Relaxed structures from a DFT study of Ta(N(CH3)2)5(NH) adsorbed on N-terminated ε-TaN(10-11)

They can include metastable forms and reference structures, such as a clean host or a free molecule. Learned potentials proposed many of the starting structures, and made any amorphous part.

A slab (C10H31N90Ta85), relaxed in rev-vdW-DF2 with the first 98 atoms held:
216
Lattice="14.9646 0 0 -5.2147 13.088 0 0 0 27.5" pbc="T T F"
N 11.251 1.442 6
N 1.955 3.312 6
N 7.623 5.182 6
N -1.673 7.051 6
N 3.996 8.921 6
N 9.664 10.791 6
N 0.368 12.661 6
Ta 7.607 0.112 6.553
Ta 13.276 1.981 6.553
Ta 3.98 3.851 6.553
Ta 9.648 5.721 6.553
Ta 0.352 7.59 6.553
Ta 6.02 9.46 6.553
Ta -3.276 11.33 6.553
N 3.023 0.073 6.961
Ta 1.599 1.541 6.961
N 8.692 1.943 6.961
Ta 7.267 3.411 6.961
N -0.604 3.812 6.961
Ta -2.029 5.281 6.961
N 5.064 5.682 6.961
Ta 3.64 7.15 6.961
N 10.732 7.552 6.961
Ta 9.308 9.02 6.961
N 1.436 9.422 6.961
Ta 0.012 10.89 6.961
N 7.105 11.291 6.961
Ta 5.68 12.76 6.961
Ta 4.886 1.101 7.369
Ta 10.555 2.971 7.369
Ta 1.259 4.841 7.369
Ta 6.927 6.711 7.369
Ta -2.369 8.58 7.369
Ta 3.3 10.45 7.369
Ta 8.968 12.32 7.369
N -0.182 1.239 7.922
N 5.487 3.109 7.922
N 11.155 4.979 7.922
N 1.859 6.848 7.922
N 7.527 8.718 7.922
N -1.769 10.588 7.922
N 3.9 12.457 7.922
N 6.716 0.673 8.447
N 12.385 2.542 8.447
N 3.089 4.412 8.447
N 8.757 6.282 8.447
N -0.539 8.151 8.447
N 5.129 10.021 8.447
N -4.167 11.891 8.447
Ta 8.741 1.212 9
Ta -0.555 3.081 9
Ta 5.113 4.951 9
Ta 10.782 6.821 9
Ta 1.486 8.69 9
Ta 7.154 10.56 9
Ta -2.142 12.43 9
Ta 12.029 0.772 9.408
N 4.157 1.173 9.408
Ta 2.733 2.641 9.408
N 9.826 3.043 9.408
Ta 8.401 4.511 9.408
N 0.529 4.912 9.408
Ta -0.895 6.381 9.408
N 6.198 6.782 9.408
Ta 4.773 8.251 9.408
N -3.098 8.652 9.408
Ta 10.442 10.12 9.408
N 2.57 10.521 9.408
Ta 1.146 11.99 9.408
N 8.239 12.391 9.408
Ta 0.352 0.332 9.816
Ta 6.02 2.201 9.816
Ta 11.689 4.071 9.816
Ta 2.393 5.941 9.816
Ta 8.061 7.811 9.816
Ta -1.235 9.68 9.816
Ta 4.433 11.55 9.816
N 10.248 0.469 10.369
N 0.952 2.339 10.369
N 6.62 4.209 10.369
N 12.289 6.078 10.369
N 2.993 7.948 10.369
N 8.661 9.818 10.369
N -0.635 11.688 10.369
N 7.85 1.772 10.894
N -1.446 3.642 10.894
N 4.223 5.512 10.894
N 9.891 7.382 10.894
N 0.595 9.251 10.894
N 6.263 11.121 10.894
N -3.033 12.991 10.894
Ta 4.206 0.442 11.447
Ta 9.875 2.312 11.447
Ta 0.579 4.181 11.447
Ta 6.247 6.051 11.447
Ta -3.049 7.921 11.447
Ta 2.619 9.79 11.447
Ta 8.288 11.66 11.447
Ta 13.171 1.867 11.843
Ta 9.557 5.604 11.841
Ta 0.254 7.47 11.845
N 7.333 7.874 11.843
Ta -3.365 11.213 11.85
Ta 7.507 -0.001 11.851
N 14.593 0.403 11.86
N 5.274 2.273 11.875
Ta 3.865 3.739 11.864
N 10.965 4.129 11.854
N 1.674 6.005 11.856
Ta 5.915 9.343 11.852
N -1.955 9.738 11.854
N 3.708 11.615 11.855
Ta 1.494 1.446 12.281
Ta 7.148 3.299 12.274
Ta 12.822 5.167 12.26
Ta 3.527 7.04 12.273
Ta 9.198 8.914 12.257
Ta -0.097 10.778 12.262
Ta 5.566 12.646 12.263
N 11.386 1.571 12.793
N 2.086 3.439 12.819
N 7.776 5.317 12.782
N -1.532 7.182 12.787
N 4.128 9.057 12.789
N 9.804 10.926 12.788
N 0.505 12.805 12.808
N 8.972 2.839 13.336
N -0.327 4.706 13.318
N 11.016 8.446 13.326
N 1.718 10.303 13.318
N 7.385 12.178 13.331
N 3.302 0.963 13.441
N 5.356 6.542 13.387
Ta 11.033 3.471 13.928
Ta 1.755 5.326 13.928
Ta 7.445 7.229 13.895
Ta -1.87 9.073 13.936
Ta 3.799 10.943 13.926
Ta 9.443 12.83 13.923
Ta 5.379 1.604 13.983
Ta -0.778 2.919 14.237
Ta -2.328 12.195 14.242
Ta 8.572 1.03 14.259
N 0.703 1.563 14.275
N 6.46 3.425 14.322
N 12.109 5.281 14.324
Ta 10.626 6.647 14.251
N 2.787 7.168 14.299
Ta 1.301 8.512 14.265
N 8.48 9.045 14.311
Ta 6.973 10.383 14.267
N -0.804 10.873 14.319
N 4.846 12.76 14.316
Ta 4.961 4.777 14.383
Ta 11.945 0.735 14.593
Ta 8.333 4.495 14.598
Ta -0.974 6.346 14.585
Ta 4.721 8.214 14.609
Ta 10.369 10.081 14.58
Ta 1.102 11.924 14.589
Ta 2.546 2.559 14.758
N 8.875 6.339 15.121
N -4.085 11.906 15.131
N 6.845 0.651 15.153
N 12.447 2.562 15.159
N -0.445 8.162 15.164
N 5.228 10.051 15.155
N 3.105 4.456 15.264
N 4.327 2.126 15.882
H 4.422 1.217 16.365
H 5.553 7.368 16.359
N 5.329 5.274 16.532
H 3.774 6.717 16.468
H 6.59 2.27 16.652
H -0.252 2.49 16.693
H 7.264 4.38 16.704
H 1.655 5.816 16.729
H 0.95 0.495 16.779
N 1.867 2.412 16.833
H 0.554 4.086 16.825
H 7.241 6.186 16.777
C 4.809 6.604 16.815
C 6.695 5.273 17.058
H 2.684 0.454 17.154
C 0.589 3.048 17.165
C 1.754 1.022 17.313
Ta 3.781 3.496 17.536
C 6.682 2.283 17.737
C 1.865 6.034 17.785
H 4.846 6.874 17.884
H 2.171 7.098 17.857
H 7.667 2.715 18.01
H 6.709 1.226 18.081
H 0.388 3.01 18.249
H 6.709 5.189 18.158
N 2.876 5.145 18.335
H 1.53 1.008 18.389
N 5.593 3.008 18.369
H 0.917 5.946 18.354
H 4.584 0.953 19.115
N 3.204 2.562 19.29
H 3.673 6.673 19.575
C 3.237 5.658 19.657
H 3.012 0.518 19.834
C 3.782 1.311 19.772
C 5.971 3.216 19.762
H 1.551 3.776 19.822
H 6.816 3.931 19.83
H 1.366 2.055 20.248
H 6.326 2.275 20.226
C 2.091 2.89 20.167
H 3.962 5.014 20.162
H 2.346 5.755 20.307
H 5.143 3.596 20.366
H 4.195 1.421 20.795
H 2.453 3.081 21.2

A slab (C10H31N90Ta85), relaxed in rev-vdW-DF2 with the first 98 atoms held:
216
Lattice="14.9646 0 0 -5.2147 13.088 0 0 0 27.5" pbc="T T F"
N 11.251 1.442 6
N 1.955 3.312 6
N 7.623 5.182 6
N -1.673 7.051 6
N 3.996 8.921 6
N 9.664 10.791 6
N 0.368 12.661 6
Ta 7.607 0.112 6.553
Ta 13.276 1.981 6.553
Ta 3.98 3.851 6.553
Ta 9.648 5.721 6.553
Ta 0.352 7.59 6.553
Ta 6.02 9.46 6.553
Ta -3.276 11.33 6.553
N 3.023 0.073 6.961
Ta 1.599 1.541 6.961
N 8.692 1.943 6.961
Ta 7.267 3.411 6.961
N -0.604 3.812 6.961
Ta -2.029 5.281 6.961
N 5.064 5.682 6.961
Ta 3.64 7.15 6.961
N 10.732 7.552 6.961
Ta 9.308 9.02 6.961
N 1.436 9.422 6.961
Ta 0.012 10.89 6.961
N 7.105 11.291 6.961
Ta 5.68 12.76 6.961
Ta 4.886 1.101 7.369
Ta 10.555 2.971 7.369
Ta 1.259 4.841 7.369
Ta 6.927 6.711 7.369
Ta -2.369 8.58 7.369
Ta 3.3 10.45 7.369
Ta 8.968 12.32 7.369
N -0.182 1.239 7.922
N 5.487 3.109 7.922
N 11.155 4.979 7.922
N 1.859 6.848 7.922
N 7.527 8.718 7.922
N -1.769 10.588 7.922
N 3.9 12.457 7.922
N 6.716 0.673 8.447
N 12.385 2.542 8.447
N 3.089 4.412 8.447
N 8.757 6.282 8.447
N -0.539 8.151 8.447
N 5.129 10.021 8.447
N -4.167 11.891 8.447
Ta 8.741 1.212 9
Ta -0.555 3.081 9
Ta 5.113 4.951 9
Ta 10.782 6.821 9
Ta 1.486 8.69 9
Ta 7.154 10.56 9
Ta -2.142 12.43 9
Ta 12.029 0.772 9.408
N 4.157 1.173 9.408
Ta 2.733 2.641 9.408
N 9.826 3.043 9.408
Ta 8.401 4.511 9.408
N 0.529 4.912 9.408
Ta -0.895 6.381 9.408
N 6.198 6.782 9.408
Ta 4.773 8.251 9.408
N -3.098 8.652 9.408
Ta 10.442 10.12 9.408
N 2.57 10.521 9.408
Ta 1.146 11.99 9.408
N 8.239 12.391 9.408
Ta 0.352 0.332 9.816
Ta 6.02 2.201 9.816
Ta 11.689 4.071 9.816
Ta 2.393 5.941 9.816
Ta 8.061 7.811 9.816
Ta -1.235 9.68 9.816
Ta 4.433 11.55 9.816
N 10.248 0.469 10.369
N 0.952 2.339 10.369
N 6.62 4.209 10.369
N 12.289 6.078 10.369
N 2.993 7.948 10.369
N 8.661 9.818 10.369
N -0.635 11.688 10.369
N 7.85 1.772 10.894
N -1.446 3.642 10.894
N 4.223 5.512 10.894
N 9.891 7.382 10.894
N 0.595 9.251 10.894
N 6.263 11.121 10.894
N -3.033 12.991 10.894
Ta 4.206 0.442 11.447
Ta 9.875 2.312 11.447
Ta 0.579 4.181 11.447
Ta 6.247 6.051 11.447
Ta -3.049 7.921 11.447
Ta 2.619 9.79 11.447
Ta 8.288 11.66 11.447
Ta 3.883 3.736 11.848
Ta 9.545 5.606 11.845
Ta 5.926 9.344 11.845
N -1.958 9.748 11.838
Ta -3.377 11.213 11.845
N 14.594 0.39 11.853
Ta 13.183 1.865 11.851
N 5.298 2.262 11.855
N 10.969 4.144 11.863
N 1.652 6.01 11.867
Ta 0.244 7.476 11.861
N 7.336 7.871 11.856
N 3.706 11.612 11.852
Ta 2.293 13.082 11.852
Ta 1.49 1.428 12.261
Ta 7.154 3.296 12.263
Ta 12.838 5.187 12.29
Ta 3.52 7.037 12.273
Ta 9.193 8.907 12.262
Ta -0.097 10.783 12.265
Ta 5.567 12.65 12.263
N 11.389 1.578 12.794
N 2.098 3.452 12.801
N 7.757 5.31 12.795
N -1.54 7.176 12.811
N 4.143 9.057 12.787
N 9.8 10.924 12.785
N 0.51 12.792 12.793
N 3.307 0.949 13.315
N 8.975 2.829 13.335
N 5.346 6.577 13.336
N 11.013 8.45 13.336
N 7.383 12.184 13.332
N -0.321 4.699 13.438
N 1.712 10.278 13.363
Ta 5.387 1.591 13.926
Ta 11.036 3.489 13.931
Ta 7.405 7.214 13.929
Ta -1.859 9.081 13.889
Ta 3.797 10.956 13.92
Ta 9.461 12.819 13.938
Ta 1.77 5.324 13.953
Ta -0.748 2.847 14.237
Ta 10.551 6.648 14.23
Ta 8.559 1.032 14.272
N 0.782 1.53 14.319
N 6.436 3.408 14.316
Ta 4.949 4.763 14.252
N 12.055 5.321 14.293
N 2.833 7.146 14.329
N 8.475 9.026 14.325
Ta 6.983 10.387 14.263
N -0.825 10.916 14.306
Ta -2.329 12.251 14.269
N 4.846 12.778 14.318
Ta 1.348 8.534 14.392
Ta 11.953 0.739 14.586
Ta 2.698 2.566 14.586
Ta 8.322 4.473 14.591
Ta 4.695 8.23 14.6
Ta 10.351 10.1 14.583
Ta 1.072 11.948 14.614
Ta -1.06 6.33 14.788
N 12.466 2.57 15.147
N -0.52 8.211 15.124
N 5.233 10.07 15.141
N 6.811 0.692 15.159
N 3.228 4.375 15.154
N 8.821 6.301 15.161
N -4.08 11.91 15.167
N 0.709 5.667 15.854
H 0.647 4.644 16.035
H 11.503 7.573 16.424
H 3.687 8.146 16.649
H 1.22 10.69 16.557
H 3.58 6.176 16.704
N 1.596 8.583 16.689
H 11.521 5.138 16.787
H 3.282 9.888 16.841
H -0.237 9.656 16.887
N -1.739 6.417 16.961
H 13.039 4.289 17.115
H -2.131 8.508 17.132
C 2.972 8.866 17.11
C 0.83 9.758 17.107
C -2.648 7.541 17.195
C 12.475 5.202 17.34
H 0.073 2.859 17.56
H 1.657 3.707 17.559
C 3.704 5.989 17.775
Ta 0.58 6.487 17.766
H 4.075 4.951 17.869
C 0.762 3.487 18.165
H 4.49 6.655 18.186
H 11.792 7.454 18.16
H 3.124 8.723 18.196
H 0.99 10.021 18.165
H 12.228 5.215 18.416
N 2.444 6.14 18.482
N 0.117 4.714 18.617
H 1.086 2.869 19.023
N 0.043 7.654 19.369
H -1.435 3.675 19.628
H -2.019 7.218 19.58
H -1.621 8.953 19.705
C -0.673 4.458 19.807
H 2.864 4.561 19.837
C 2.616 5.639 19.843
H 2.041 8.24 19.804
C -1.269 7.928 19.935
H -1.187 5.362 20.15
C 1.023 8.381 20.178
H 0.802 9.466 20.191
H 3.457 6.162 20.337
H 1.716 5.787 20.449
H -0.027 4.097 20.633
H -1.224 7.842 21.038
H 0.983 8.04 21.23

A slab (C10H31N90Ta85), relaxed in rev-vdW-DF2 with the first 98 atoms held:
216
Lattice="14.9646 0 0 -5.2147 13.088 0 0 0 27.5" pbc="T T F"
N 11.251 1.442 6
N 1.955 3.312 6
N 7.623 5.182 6
N -1.673 7.051 6
N 3.996 8.921 6
N 9.664 10.791 6
N 0.368 12.661 6
Ta 7.607 0.112 6.553
Ta 13.276 1.981 6.553
Ta 3.98 3.851 6.553
Ta 9.648 5.721 6.553
Ta 0.352 7.59 6.553
Ta 6.02 9.46 6.553
Ta -3.276 11.33 6.553
N 3.023 0.073 6.961
Ta 1.599 1.541 6.961
N 8.692 1.943 6.961
Ta 7.267 3.411 6.961
N -0.604 3.812 6.961
Ta -2.029 5.281 6.961
N 5.064 5.682 6.961
Ta 3.64 7.15 6.961
N 10.732 7.552 6.961
Ta 9.308 9.02 6.961
N 1.436 9.422 6.961
Ta 0.012 10.89 6.961
N 7.105 11.291 6.961
Ta 5.68 12.76 6.961
Ta 4.886 1.101 7.369
Ta 10.555 2.971 7.369
Ta 1.259 4.841 7.369
Ta 6.927 6.711 7.369
Ta -2.369 8.58 7.369
Ta 3.3 10.45 7.369
Ta 8.968 12.32 7.369
N -0.182 1.239 7.922
N 5.487 3.109 7.922
N 11.155 4.979 7.922
N 1.859 6.848 7.922
N 7.527 8.718 7.922
N -1.769 10.588 7.922
N 3.9 12.457 7.922
N 6.716 0.673 8.447
N 12.385 2.542 8.447
N 3.089 4.412 8.447
N 8.757 6.282 8.447
N -0.539 8.151 8.447
N 5.129 10.021 8.447
N -4.167 11.891 8.447
Ta 8.741 1.212 9
Ta -0.555 3.081 9
Ta 5.113 4.951 9
Ta 10.782 6.821 9
Ta 1.486 8.69 9
Ta 7.154 10.56 9
Ta -2.142 12.43 9
Ta 12.029 0.772 9.408
N 4.157 1.173 9.408
Ta 2.733 2.641 9.408
N 9.826 3.043 9.408
Ta 8.401 4.511 9.408
N 0.529 4.912 9.408
Ta -0.895 6.381 9.408
N 6.198 6.782 9.408
Ta 4.773 8.251 9.408
N -3.098 8.652 9.408
Ta 10.442 10.12 9.408
N 2.57 10.521 9.408
Ta 1.146 11.99 9.408
N 8.239 12.391 9.408
Ta 0.352 0.332 9.816
Ta 6.02 2.201 9.816
Ta 11.689 4.071 9.816
Ta 2.393 5.941 9.816
Ta 8.061 7.811 9.816
Ta -1.235 9.68 9.816
Ta 4.433 11.55 9.816
N 10.248 0.469 10.369
N 0.952 2.339 10.369
N 6.62 4.209 10.369
N 12.289 6.078 10.369
N 2.993 7.948 10.369
N 8.661 9.818 10.369
N -0.635 11.688 10.369
N 7.85 1.772 10.894
N -1.446 3.642 10.894
N 4.223 5.512 10.894
N 9.891 7.382 10.894
N 0.595 9.251 10.894
N 6.263 11.121 10.894
N -3.033 12.991 10.894
Ta 4.206 0.442 11.447
Ta 9.875 2.312 11.447
Ta 0.579 4.181 11.447
Ta 6.247 6.051 11.447
Ta -3.049 7.921 11.447
Ta 2.619 9.79 11.447
Ta 8.288 11.66 11.447
Ta 13.177 1.863 11.846
N 5.292 2.263 11.843
Ta 5.917 9.346 11.844
Ta 2.303 13.083 11.84
N 14.596 0.395 11.853
Ta 3.877 3.733 11.854
N 10.969 4.128 11.855
Ta 9.558 5.603 11.85
N 1.668 6.005 11.858
Ta 0.252 7.479 11.855
N 7.338 7.881 11.86
N -1.98 9.751 11.871
Ta -3.391 11.219 11.867
N 3.711 11.609 11.855
Ta 1.484 1.43 12.275
Ta 7.157 3.302 12.259
Ta 12.829 5.172 12.264
Ta 3.524 7.037 12.264
Ta 9.203 8.925 12.282
Ta -0.101 10.778 12.258
Ta 5.565 12.647 12.263
N 11.391 1.573 12.789
N 2.09 3.444 12.798
N 7.763 5.312 12.789
N -1.535 7.2 12.81
N 4.131 9.05 12.794
N 9.787 10.918 12.82
N 0.523 12.799 12.777
N 8.975 2.83 13.331
N -0.32 4.704 13.317
N 5.343 6.569 13.332
N 1.719 10.317 13.333
N 7.379 12.184 13.327
N 3.308 0.926 13.385
N 11.012 8.448 13.444
Ta 5.399 1.608 13.9
Ta 11.059 3.463 13.937
Ta 1.757 5.339 13.931
Ta 7.403 7.217 13.922
Ta 3.78 10.95 13.927
Ta 9.457 12.809 13.915
Ta -1.87 9.101 13.984
Ta 10.595 6.584 14.239
Ta 6.934 10.391 14.24
Ta 8.573 1.034 14.265
N 0.749 1.559 14.314
Ta -0.734 2.915 14.259
N 6.44 3.43 14.314
Ta 4.938 4.772 14.268
N 12.123 5.267 14.32
N 2.804 7.157 14.32
Ta 1.313 8.516 14.269
N 8.414 9.031 14.27
N -0.789 10.904 14.27
Ta -2.309 12.243 14.336
N 4.845 12.763 14.327
Ta 11.949 0.741 14.594
Ta 2.685 2.608 14.601
Ta 8.329 4.467 14.581
Ta -0.935 6.329 14.593
Ta 4.689 8.213 14.592
Ta 1.057 11.967 14.594
Ta 10.252 10.036 14.764
N 6.814 0.725 15.141
N 8.839 6.295 15.13
N 12.493 2.556 15.165
N 3.193 4.439 15.16
N -0.413 8.149 15.18
N 5.193 10.04 15.159
N -4.174 11.952 15.269
N -2.901 9.71 15.8
H 3.745 1.393 16.181
H -2.868 8.829 16.323
H 0.019 0.813 16.512
H 7.556 9.385 16.626
N -1.923 12.419 16.559
H 0.198 12.675 16.61
H -0.418 10.945 16.747
H 13.37 0.107 16.763
H 2.012 1.018 16.795
H 8.011 11.118 16.834
C 3.079 0.752 16.873
H 9.003 7.702 16.923
N 9.635 9.736 16.876
C -0.595 11.997 17.02
C 8.235 10.091 17.145
H 10.743 7.911 17.196
C 14.337 0.395 17.29
C 9.756 8.353 17.39
H -1.193 9.002 17.372
Ta -3.582 11.238 17.475
H 3.42 1.015 17.885
H 14.051 1.211 17.985
N 9.726 12.384 17.979
H -2.145 7.689 18.12
H -0.483 12.095 18.11
H 7.994 9.99 18.218
C -1.768 8.729 18.262
H 9.588 8.339 18.481
N -2.841 9.667 18.562
H 7.906 12.048 19.014
H 1.125 0.92 19.106
H -1.067 8.679 19.12
C 8.99 12.14 19.213
N -2.92 12.225 19.225
C 1.862 0.433 19.75
H 9.316 11.217 19.711
H -1.332 10.904 19.753
H 2.721 1.124 19.866
H 11.216 8.262 19.862
C -3.399 9.312 19.861
H 9.111 12.971 19.932
H 10.722 9.957 20.135
C -1.808 11.829 20.089
H -1.033 12.621 20.131
H -2.643 9.392 20.664
H 1.429 0.323 20.765
H -2.15 11.691 21.136
